Relaxed surfaces of Mg2IrSnSbO8 (C2)

Miller indices refer to the conventional cell with roughly a = 9.7 Å, b = 6.1 Å, c = 5.3 Å, beta = 98.7°. A slab's termination, or an adsorbate's site, needn't be the most stable one. Unless it was free, the lattice is the bulk crystal's, which may come from another functional.

A (100) slab (3 Ir, 6 Mg, 24 O, 3 Sb and 3 Sn atoms), relaxed in r2SCAN:
39
Lattice="5.3709 0 0 0 6.0948 0 0 0 27.6734" pbc="T T F"
Mg 1.971 6.091 7.792
O 3.887 0.056 8.017
O 0.971 1.619 8.008
O 1.026 4.46 8.032
O 3.761 3.003 8.114
Sb 4.699 1.511 9.114
Ir 1.992 3.027 9.108
Sn 4.693 4.589 9.13
O 0.239 2.998 10.142
O 0.176 0.061 10.161
O 3.026 1.594 10.25
O 2.964 4.472 10.263
Mg 1.941 0.002 11.121
Mg 2.715 3.048 11.844
O 1.711 1.387 12.666
O 1.649 4.686 12.67
O 4.494 3.105 12.811
O 4.446 6.05 12.84
Sn 0 1.558 13.837
Sb 0 4.541 13.837
Ir 2.685 6.075 13.837
O 0.925 6.05 14.833
O 0.877 3.105 14.862
O 3.66 1.387 15.007
O 3.721 4.686 15.004
Mg 2.656 3.048 15.83
Mg 3.43 0.002 16.552
O 2.344 1.594 17.424
O 2.407 4.472 17.411
O 5.195 0.061 17.512
O 5.132 2.998 17.531
Sn 0.678 4.589 18.543
Sb 0.672 1.511 18.559
Ir 3.378 3.027 18.565
O 1.61 3.003 19.559
O 4.345 4.46 19.642
O 1.484 0.056 19.656
O 4.4 1.619 19.665
Mg 3.4 6.091 19.882
